Relaxed structures: P63/m Nb3S4(10-10) on F-43m CuI(110)

3 cells of Nb3S4(10-10) on 4 of CuI(110), with [1-213] along [1-1-1]; the film is strained by +2.1% and +1.9% in the plane and −1.5% along its normal. The learned potential PET-MAD placed the film on the substrate, for up to three pairs of terminations. DFT then relaxed up to 6 Å on each side of the interface, with the rest of the substrate held and the rest of the film rigid, and the same atoms of each slab alone.

The interface (36 Cu, 36 I, 36 Nb and 48 S atoms), relaxed in r2SCAN+rVV10:
156
Lattice="8.4643 5.9851 0 -8.4643 5.9851 0 0 0 48" pbc="T T F"
I -6.365 7.417 6.848
I -2.132 7.417 6.848
I 2.1 7.417 6.848
I 6.332 7.417 6.848
Cu -0.018 0.667 8.04
Cu -4.25 6.653 8.04
Cu -0.018 6.653 8.04
Cu 4.214 6.653 8.04
Cu -2.095 2.717 9.031
Cu 2.138 2.717 9.031
Cu -2.094 8.703 9.031
Cu 2.138 8.703 9.031
I -4.219 4.346 9.163
I 0.013 4.346 9.163
I 4.246 4.346 9.163
I 0.013 10.332 9.163
Cu -4.226 5.941 11.164
Cu 0.006 5.941 11.164
Cu 4.238 5.941 11.164
Cu 0.006 11.926 11.164
I -6.344 7.434 11.286
I -2.112 7.434 11.286
I 2.12 7.434 11.286
I 6.353 7.434 11.286
Cu -2.116 2.993 13.36
Cu 2.116 2.993 13.36
I -4.232 4.489 13.36
I 0 4.489 13.36
I 4.232 4.489 13.36
Cu -2.116 8.978 13.36
Cu 2.116 8.978 13.36
I 0 10.474 13.36
Cu 0 0 15.476
I -2.116 1.496 15.476
I 2.116 1.496 15.476
Cu -4.232 5.985 15.476
Cu 0 5.985 15.476
Cu 4.232 5.985 15.476
I -2.116 7.481 15.476
I 2.116 7.481 15.476
Cu -2.116 2.993 17.592
Cu 2.116 2.993 17.592
I -4.232 4.489 17.592
I 0 4.489 17.592
I 4.232 4.489 17.592
Cu -2.116 8.978 17.592
Cu 2.116 8.978 17.592
I 0 10.474 17.592
Cu 4.178 6.051 19.648
I -6.327 7.391 19.606
Cu 8.424 5.998 19.748
I -2.075 7.416 19.679
I 2.054 7.498 19.73
I 6.318 7.479 19.688
Cu 0.033 5.829 19.831
Cu -4.184 5.879 19.852
I 4.068 4.447 21.659
Cu -2.294 8.975 21.701
Cu 1.942 2.755 21.818
Cu 2.138 9.067 21.818
I -0.031 10.477 21.802
Cu -1.896 2.656 22.016
I -4.112 4.385 21.967
I -0.03 4.418 21.966
Cu -4.525 7.055 22.055
Cu -0.083 0.99 22.747
I -6.279 7.298 23.94
I 1.849 7.354 23.92
I -2.104 7.981 24.032
I 6.206 7.194 24.115
Cu 4.435 5.179 24.2
Cu 3.153 3.426 25.246
Nb -0.021 7.902 26.179
Nb -2.8 9.768 26.229
Nb 2.868 5.927 26.273
S 1.396 3.989 26.649
S -1.354 5.942 26.687
S -4.232 7.842 26.783
S 4.943 5.793 27.527
S 2.081 7.906 27.515
S -0.7 9.806 27.497
Nb 3.481 3.833 28.056
Nb 0.676 5.9 28.05
Nb -2.146 7.816 28.076
S 2.194 2.037 29.499
S -0.608 4.04 29.487
S -3.431 6.014 29.501
S 2.486 5.418 29.863
S 7.465 6.468 29.918
S -0.333 7.417 29.879
S 4.636 8.451 29.913
S -3.156 9.39 29.88
S 1.823 10.47 29.925
Nb 5.05 6.021 30.158
Nb 2.205 8.046 30.156
Nb -0.599 10.022 30.156
Nb 0.38 2.461 31.1
Nb -2.426 4.438 31.101
Nb -5.257 6.443 31.099
Nb 3.155 3.369 31.358
Nb 0.339 5.355 31.359
Nb -2.49 7.35 31.366
Nb 6.979 5.787 32.264
Nb 4.157 7.782 32.264
Nb 1.336 9.777 32.264
S -1.762 2.418 32.546
S -4.583 4.413 32.546
S 4.55 5.333 32.477
S -7.405 6.409 32.546
S 1.729 7.329 32.477
S -1.093 9.324 32.477
S 1.341 3.785 32.957
S -1.48 5.78 32.957
S -4.302 7.775 32.957
Nb 0.045 1.972 34.366
Nb -2.776 3.967 34.366
Nb -5.598 5.963 34.366
S 7.105 5.973 34.861
S 4.283 7.968 34.861
S 1.462 9.963 34.861
S 2.093 1.886 35.742
S -0.729 3.881 35.742
S -3.55 5.876 35.742
Nb -2.132 1.899 36.235
Nb -4.954 3.894 36.235
Nb -7.775 5.889 36.235
S 5.092 6.125 37.758
S 2.271 8.12 37.758
S -0.55 10.115 37.758
S 1.903 4.604 37.981
S -0.919 6.599 37.981
S -3.74 8.594 37.981
S -0.274 1.534 38.05
S -3.096 3.529 38.05
S -5.917 5.524 38.05
Nb 2.277 2.14 38.273
Nb -0.545 4.135 38.273
Nb -3.366 6.13 38.273
Nb 6.116 4.58 39.387
Nb 3.294 6.575 39.387
Nb 0.473 8.57 39.387
Nb 6.063 7.496 39.556
Nb 3.242 9.491 39.556
Nb 0.42 11.486 39.556
Nb 1.474 4.003 40.246
Nb -1.347 5.998 40.246
Nb -4.169 7.993 40.246
S 1.887 1.595 40.684
S -0.934 3.59 40.684
S -3.756 5.585 40.684
S 3.921 4.469 40.833
S 1.1 6.464 40.833
S -1.722 8.459 40.833
S 7.087 5.953 41.145
S 4.265 7.948 41.145
S 1.444 9.943 41.145

The strained slab of P63/m Nb3S4(10-10) alone (36 Nb and 48 S atoms), relaxed in r2SCAN+rVV10:
84
Lattice="8.4643 5.9851 0 -8.4643 5.9851 0 0 0 28" pbc="T T F"
Nb 2.789 5.836 6.553
Nb -0.033 7.832 6.553
Nb -2.854 9.826 6.553
S 1.439 3.928 6.803
S -1.382 5.923 6.803
S -4.204 7.918 6.803
S 4.914 5.849 7.779
S 2.092 7.844 7.779
S -0.729 9.84 7.779
Nb 3.475 3.815 8.242
Nb 0.654 5.809 8.242
Nb -2.168 7.805 8.243
S 2.201 2.019 9.73
S -0.62 4.014 9.73
S -3.441 6.009 9.73
S 2.475 5.39 10.126
S -0.347 7.385 10.126
S -3.168 9.38 10.126
S 7.453 6.449 10.176
S 4.631 8.444 10.176
S 1.81 10.439 10.176
Nb 5.03 6.015 10.427
Nb 2.209 8.01 10.427
Nb -0.613 10.005 10.427
Nb 0.38 2.434 11.346
Nb -2.442 4.429 11.346
Nb -5.263 6.424 11.346
Nb 3.143 3.339 11.614
Nb 0.322 5.334 11.614
Nb -2.5 7.33 11.614
Nb 6.968 5.764 12.521
Nb 4.147 7.759 12.521
Nb 1.325 9.754 12.521
S 4.54 5.311 12.734
S 1.718 7.306 12.734
S -1.103 9.301 12.734
S -1.772 2.396 12.803
S -4.594 4.391 12.803
S -7.415 6.386 12.803
S 1.331 3.762 13.214
S -1.491 5.757 13.214
S -4.312 7.752 13.214
Nb 0.035 1.95 14.623
Nb -2.787 3.945 14.623
Nb -5.608 5.94 14.623
S 7.094 5.95 15.118
S 4.273 7.945 15.118
S 1.452 9.94 15.118
S 2.082 1.863 15.999
S -0.739 3.858 15.999
S -3.56 5.853 15.999
Nb -2.143 1.876 16.492
Nb -4.964 3.871 16.492
Nb -7.786 5.866 16.492
S 5.082 6.102 18.015
S 2.261 8.097 18.015
S -0.561 10.092 18.015
S 1.893 4.581 18.238
S -0.929 6.576 18.238
S -3.75 8.571 18.238
S -0.284 1.511 18.308
S -3.106 3.506 18.308
S -5.927 5.501 18.308
Nb 2.266 2.117 18.53
Nb -0.555 4.112 18.53
Nb -3.376 6.107 18.53
Nb 6.105 4.557 19.644
Nb 3.284 6.552 19.644
Nb 0.463 8.547 19.644
Nb 6.053 7.473 19.813
Nb 3.231 9.469 19.813
Nb 0.41 11.463 19.813
Nb 1.464 3.98 20.503
Nb -1.358 5.975 20.503
Nb -4.179 7.97 20.503
S 1.877 1.572 20.941
S -0.944 3.567 20.941
S -3.766 5.562 20.941
S 3.911 4.446 21.09
S 1.089 6.441 21.09
S -1.732 8.436 21.09
S 7.076 5.93 21.403
S 4.255 7.925 21.403
S 1.433 9.92 21.403

The interface (36 Cu, 36 I, 36 Nb and 48 S atoms), relaxed in r2SCAN+rVV10:
156
Lattice="8.4643 5.9851 0 -8.4643 5.9851 0 0 0 48" pbc="T T F"
I -6.365 7.417 6.656
I -2.132 7.417 6.656
I 2.1 7.417 6.656
I 6.332 7.417 6.656
Cu -0.018 0.667 7.847
Cu -4.25 6.653 7.847
Cu -0.018 6.653 7.847
Cu 4.214 6.653 7.847
Cu -2.095 2.717 8.838
Cu 2.138 2.717 8.838
Cu -2.094 8.703 8.838
Cu 2.138 8.703 8.838
I -4.219 4.346 8.97
I 0.013 4.346 8.97
I 4.246 4.346 8.97
I 0.013 10.332 8.97
Cu -4.226 5.941 10.971
Cu 0.006 5.941 10.971
Cu 4.238 5.941 10.971
Cu 0.006 11.926 10.971
I -6.344 7.434 11.093
I -2.112 7.434 11.093
I 2.12 7.434 11.093
I 6.353 7.434 11.093
Cu -2.116 2.993 13.167
Cu 2.116 2.993 13.167
I -4.232 4.489 13.167
I 0 4.489 13.167
I 4.232 4.489 13.167
Cu -2.116 8.978 13.167
Cu 2.116 8.978 13.167
I 0 10.474 13.167
Cu 0 0 15.284
I -2.116 1.496 15.284
I 2.116 1.496 15.284
Cu -4.232 5.985 15.284
Cu 0 5.985 15.284
Cu 4.232 5.985 15.284
I -2.116 7.481 15.284
I 2.116 7.481 15.284
Cu -2.116 2.993 17.399
Cu 2.116 2.993 17.399
I -4.232 4.489 17.399
I 0 4.489 17.399
I 4.232 4.489 17.399
Cu -2.116 8.978 17.399
Cu 2.116 8.978 17.399
I 0 10.474 17.399
Cu 4.227 5.984 19.539
I -6.342 7.448 19.479
I -2.147 7.451 19.461
I 2.085 7.455 19.485
I 6.347 7.471 19.487
Cu -4.242 5.901 19.613
Cu -0.035 5.946 19.573
Cu -0.006 11.941 19.57
Cu 2.111 3.107 21.489
Cu 2.065 9.031 21.543
Cu -2.146 9.104 21.479
Cu -2.148 2.996 21.627
I -4.268 4.452 21.722
I -0.049 4.484 21.663
I 4.212 4.559 21.651
I -0.015 10.501 21.68
I -2.215 7.415 23.461
I 2.103 1.627 23.615
I 6.4 7.312 23.651
I 2.01 7.383 23.658
Cu -0.142 7.237 24.898
Cu 4.232 7.535 24.862
Cu -4.186 7.409 25.108
Cu -0.026 1.995 25.189
S -1.224 3.53 26.536
S -4.121 5.457 26.495
S 1.522 1.413 26.764
S 1.875 4.875 26.855
S -0.927 6.891 26.911
S -3.805 8.856 26.866
S 6.75 5.833 27.024
S 3.973 7.852 27.028
S 1.119 9.803 26.985
Nb 4.335 5.382 27.398
Nb 1.551 7.383 27.368
Nb -1.303 9.412 27.394
Nb -3.091 3.889 28.141
Nb -0.335 1.929 28.202
Nb -5.858 5.732 28.169
Nb -3.083 6.773 28.347
Nb 2.481 2.932 28.388
Nb -0.259 4.829 28.375
Nb 6.323 5.19 29.401
Nb 3.517 7.196 29.41
Nb 0.697 9.215 29.385
S -2.403 1.863 29.658
S -5.204 3.824 29.657
S 3.892 4.763 29.701
S -8.049 5.841 29.652
S 1.087 6.768 29.671
S -1.737 8.737 29.682
S -4.939 7.222 29.91
S 0.691 3.26 30.009
S -2.112 5.225 29.974
Nb -0.558 1.454 31.467
Nb -3.379 3.449 31.467
Nb -6.201 5.444 31.467
S 6.502 5.455 31.962
S 3.68 7.449 31.962
S 0.859 9.445 31.962
S 1.49 1.367 32.843
S -1.332 3.362 32.843
S -4.153 5.357 32.843
Nb 5.729 7.365 33.336
Nb 2.907 9.36 33.336
Nb 0.086 11.355 33.336
S 4.435 5.545 34.745
S 1.614 7.54 34.745
S -1.208 9.535 34.745
S -0.927 0.937 35.153
S -3.749 2.932 35.153
S 1.226 4.004 35.224
S -6.57 4.927 35.153
S -1.596 5.999 35.224
S -4.417 7.994 35.224
Nb 1.62 1.56 35.442
Nb -1.201 3.555 35.442
Nb -4.023 5.55 35.442
Nb 5.453 3.989 36.356
Nb 2.632 5.984 36.356
Nb -0.189 7.979 36.356
Nb 5.363 6.849 36.631
Nb 2.542 8.844 36.631
Nb -0.28 10.839 36.631
Nb 0.729 3.293 37.53
Nb -2.092 5.288 37.53
Nb -4.913 7.283 37.53
S 1.119 0.853 37.758
S -1.702 2.848 37.758
S 3.279 3.914 37.83
S -4.524 4.843 37.758
S 0.458 5.909 37.83
S -2.363 7.904 37.83
S 6.37 5.281 38.248
S 3.548 7.276 38.248
S 0.727 9.271 38.248
Nb 2.274 5.472 39.676
Nb -0.547 7.467 39.676
Nb -3.369 9.462 39.676
S 0.837 3.438 40.128
S -1.984 5.433 40.128
S -4.805 7.428 40.128
S 4.293 5.34 41.135
S 1.472 7.335 41.135
S -1.35 9.33 41.135
Nb 2.956 3.442 41.36
Nb 0.134 5.437 41.36
Nb -2.687 7.432 41.36

The strained slab of P63/m Nb3S4(10-10) alone (36 Nb and 48 S atoms), relaxed in r2SCAN+rVV10:
84
Lattice="8.4643 5.9851 0 -8.4643 5.9851 0 0 0 28" pbc="T T F"
S 1.518 1.402 6.666
S -1.303 3.397 6.666
S -4.125 5.393 6.666
S 1.85 4.867 6.902
S -0.971 6.863 6.902
S -3.793 8.857 6.902
S 6.725 5.769 7.053
S 3.903 7.764 7.053
S 1.082 9.759 7.053
Nb 4.312 5.353 7.47
Nb 1.491 7.348 7.469
Nb -1.331 9.343 7.469
Nb -0.308 1.812 8.212
Nb -3.129 3.808 8.212
Nb -5.952 5.801 8.212
Nb 2.528 2.838 8.388
Nb -0.294 4.834 8.388
Nb -3.114 6.828 8.388
Nb 6.309 5.191 9.459
Nb 3.488 7.186 9.459
Nb 0.667 9.181 9.459
S -2.418 1.825 9.698
S -5.239 3.819 9.698
S -8.061 5.814 9.698
S 3.878 4.745 9.771
S 1.057 6.74 9.77
S -1.764 8.736 9.77
S 0.686 3.225 9.967
S -2.135 5.22 9.968
S -4.956 7.215 9.966
Nb -0.56 1.46 11.51
Nb -3.381 3.455 11.51
Nb -6.203 5.45 11.51
S 6.5 5.461 12.005
S 3.679 7.456 12.005
S 0.857 9.451 12.005
S 1.488 1.374 12.886
S -1.333 3.369 12.886
S -4.155 5.364 12.886
Nb 5.727 7.372 13.378
Nb 2.906 9.367 13.378
Nb 0.084 11.362 13.378
S 4.434 5.552 14.787
S 1.612 7.547 14.787
S -1.209 9.542 14.787
S -0.929 0.943 15.196
S -3.751 2.938 15.196
S -6.572 4.933 15.196
S 1.224 4.011 15.266
S -1.598 6.006 15.266
S -4.419 8.001 15.266
Nb 1.618 1.566 15.485
Nb -1.203 3.561 15.485
Nb -4.024 5.556 15.485
Nb 5.452 3.995 16.399
Nb 2.63 5.99 16.399
Nb -0.191 7.986 16.399
Nb 5.361 6.856 16.674
Nb 2.54 8.851 16.674
Nb -0.282 10.846 16.674
Nb 0.728 3.299 17.572
Nb -2.094 5.294 17.572
Nb -4.915 7.289 17.572
S 1.118 0.86 17.8
S -1.704 2.855 17.8
S -4.525 4.85 17.8
S 3.278 3.92 17.872
S 0.456 5.915 17.872
S -2.365 7.91 17.872
S 6.368 5.288 18.291
S 3.547 7.283 18.291
S 0.725 9.278 18.291
Nb 2.273 5.479 19.718
Nb -0.549 7.474 19.718
Nb -3.37 9.469 19.718
S 0.836 3.445 20.17
S -1.986 5.44 20.17
S -4.807 7.435 20.17
S 4.291 5.346 21.177
S 1.47 7.342 21.177
S -1.352 9.337 21.177
Nb 2.954 3.448 21.402
Nb 0.132 5.443 21.402
Nb -2.689 7.438 21.402
